Relaxed structures: R-3m Y2C(0001) on P-4m2 InGaSb2(112) [zincblende (110)]

10 cells of Y2C(0001) on 2 of InGaSb2(112), with [10-10] along [1-10]; the film is strained by +0.5% and −0.7% in the plane and +0.3% along its normal. The learned potential PET-MAD placed the film on the substrate, for up to three pairs of terminations. DFT then relaxed up to 6 Å on each side of the interface, with the rest of the substrate held and the rest of the film rigid, and the same atoms of each slab alone.

The interface (20 C, 20 Ga, 20 In, 40 Sb and 40 Y atoms), relaxed in r2SCAN+rVV10:
140
Lattice="6.2857 0 0 0 17.9242 0 0 0 46.08" pbc="T T F"
Sb 1.496 8.559 7.071
Sb 1.496 17.521 7.071
Sb 1.278 4.318 7.222
Sb 1.278 13.28 7.222
In 2.678 1.993 7.913
In 2.678 10.956 7.913
Ga 2.702 6.405 7.977
Ga 2.702 15.367 7.977
In 0.081 8.692 9.546
In 0.081 17.654 9.546
Ga 0.04 4.2 9.595
Sb 4.767 6.367 9.6
Ga 0.04 13.162 9.595
Sb 4.767 15.329 9.6
Sb 4.758 2.045 9.756
Sb 4.758 11.007 9.756
Sb 1.571 4.149 11.809
Sb 1.571 13.111 11.809
Ga 3.143 1.987 11.886
In 3.143 6.468 11.886
Ga 3.143 10.949 11.886
In 3.143 15.43 11.886
Sb 1.571 8.787 11.963
Sb 1.571 17.749 11.963
Sb 4.714 1.944 14.049
Sb 4.714 10.906 14.049
In 0 4.263 14.126
Ga 0 8.745 14.126
In 0 13.226 14.126
Ga 0 17.707 14.126
Sb 4.714 6.583 14.204
Sb 4.714 15.545 14.204
Sb 1.571 8.702 16.289
Sb 1.571 17.664 16.289
In 3.143 2.059 16.366
Sb 1.571 4.378 16.444
Ga 3.143 6.54 16.366
In 3.143 11.021 16.366
Sb 1.571 13.341 16.444
Ga 3.143 15.502 16.366
Sb 4.714 6.498 18.529
Sb 4.714 15.46 18.529
Ga 0 4.336 18.607
In 0 8.817 18.607
Ga 0 13.298 18.607
In 0 17.779 18.607
Sb 4.714 2.174 18.684
Sb 4.714 11.136 18.684
Ga 3.143 2.132 20.847
Sb 1.571 4.294 20.769
In 3.143 6.613 20.847
Ga 3.143 11.094 20.847
Sb 1.571 13.256 20.769
In 3.143 15.575 20.847
Sb 1.571 8.932 20.924
Sb 1.571 17.894 20.924
Sb 4.68 2.079 23.019
Sb 4.673 11.013 23.031
Ga 6.245 17.836 23.026
In 6.279 4.367 23.092
Ga 6.236 8.869 23.055
In 0.011 13.3 23.079
Sb 4.772 15.64 23.128
Sb 4.681 6.683 23.2
Sb 1.626 17.712 25.078
In 3.096 2.157 25.345
Ga 2.959 6.629 25.264
Sb 1.442 8.815 25.257
Sb 1.683 13.476 25.314
Ga 3.273 15.612 25.305
In 3.16 11.087 25.406
Sb 1.423 4.451 25.506
Sb 4.115 6.585 27.647
Ga 0.478 13.559 27.639
Sb 4.654 15.551 27.629
In 0.526 17.673 27.586
Sb 4.656 1.938 27.68
In 0.071 8.672 27.711
Sb 4.805 11.406 27.693
Ga 6.229 4.504 27.813
Y 2.204 15.508 30.043
Y 2.254 11.923 30.098
Y 5.36 13.681 30.15
Y 2.285 1.173 30.154
Y 2.313 4.784 30.217
Y 2.314 8.285 30.229
Y 5.364 17.336 30.197
Y 5.47 3.009 30.329
Y 5.529 6.534 30.309
Y 5.445 10.081 30.324
C 3.249 13.693 31.404
C 0.132 15.51 31.448
C 3.263 17.317 31.436
C 0.189 1.195 31.543
C 3.324 2.996 31.512
C 3.302 10.097 31.483
C 0.175 11.897 31.509
C 3.37 6.533 31.57
C 0.251 4.776 31.657
C 0.236 8.3 31.654
Y 1.194 13.726 32.807
Y 4.317 15.495 32.805
Y 1.201 17.276 32.831
Y 4.357 1.149 32.888
Y 1.276 2.946 32.921
Y 4.41 4.753 32.947
Y 4.403 8.329 32.944
Y 1.262 10.144 32.901
Y 4.339 11.942 32.857
Y 1.298 6.539 32.969
Y 0.149 1.164 36.246
Y 3.291 2.956 36.246
Y 0.149 4.749 36.246
Y 3.291 6.541 36.246
Y 0.149 8.334 36.246
Y 3.291 10.126 36.246
Y 0.149 11.918 36.246
Y 3.291 13.711 36.246
Y 0.149 15.503 36.246
Y 3.291 17.296 36.246
C 4.336 1.165 37.631
C 1.193 2.957 37.631
C 4.336 4.749 37.631
C 1.193 6.542 37.631
C 4.336 8.334 37.631
C 1.193 10.127 37.631
C 4.336 11.919 37.631
C 1.193 13.711 37.631
C 4.336 15.504 37.631
C 1.193 17.296 37.631
Y 2.245 1.165 38.927
Y 5.388 2.958 38.927
Y 2.245 4.75 38.927
Y 5.388 6.542 38.927
Y 2.245 8.335 38.927
Y 5.388 10.127 38.927
Y 2.245 11.92 38.927
Y 5.388 13.712 38.927
Y 2.245 15.505 38.927
Y 5.388 17.297 38.927

The strained slab of R-3m Y2C(0001) alone (20 C and 40 Y atoms), relaxed in r2SCAN+rVV10:
60
Lattice="6.2857 0 0 0 17.9242 0 0 0 22.4" pbc="T T F"
Y 2.274 1.154 6.904
Y 5.417 2.946 6.904
Y 2.274 4.739 6.904
Y 5.417 6.531 6.904
Y 2.274 8.324 6.904
Y 5.417 10.116 6.904
Y 2.274 11.908 6.904
Y 5.417 13.701 6.904
Y 2.274 15.493 6.904
Y 5.417 17.286 6.904
C 0.182 1.154 8.119
C 3.325 2.946 8.118
C 0.182 4.739 8.119
C 3.325 6.531 8.119
C 0.182 8.324 8.119
C 3.325 10.116 8.119
C 0.182 11.908 8.119
C 3.325 13.701 8.119
C 0.182 15.493 8.119
C 3.325 17.286 8.119
Y 4.37 1.155 9.575
Y 1.227 2.947 9.575
Y 4.37 4.739 9.575
Y 1.227 6.532 9.575
Y 4.37 8.324 9.575
Y 1.227 10.117 9.575
Y 4.37 11.909 9.575
Y 1.227 13.702 9.575
Y 4.37 15.494 9.575
Y 1.227 17.286 9.575
Y 0.143 1.17 12.885
Y 3.286 2.963 12.885
Y 0.143 4.755 12.885
Y 3.286 6.548 12.885
Y 0.143 8.34 12.885
Y 3.286 10.133 12.885
Y 0.143 11.925 12.885
Y 3.286 13.717 12.885
Y 0.143 15.51 12.885
Y 3.286 17.302 12.885
C 4.33 1.171 14.27
C 1.188 2.963 14.27
C 4.33 4.756 14.27
C 1.188 6.548 14.27
C 4.33 8.341 14.27
C 1.188 10.133 14.27
C 4.33 11.926 14.27
C 1.188 13.718 14.27
C 4.33 15.51 14.27
C 1.188 17.303 14.27
Y 2.24 1.172 15.566
Y 5.382 2.964 15.566
Y 2.24 4.757 15.566
Y 5.382 6.549 15.566
Y 2.24 8.341 15.566
Y 5.382 10.134 15.566
Y 2.24 11.926 15.566
Y 5.382 13.719 15.566
Y 2.24 15.511 15.566
Y 5.382 17.303 15.566
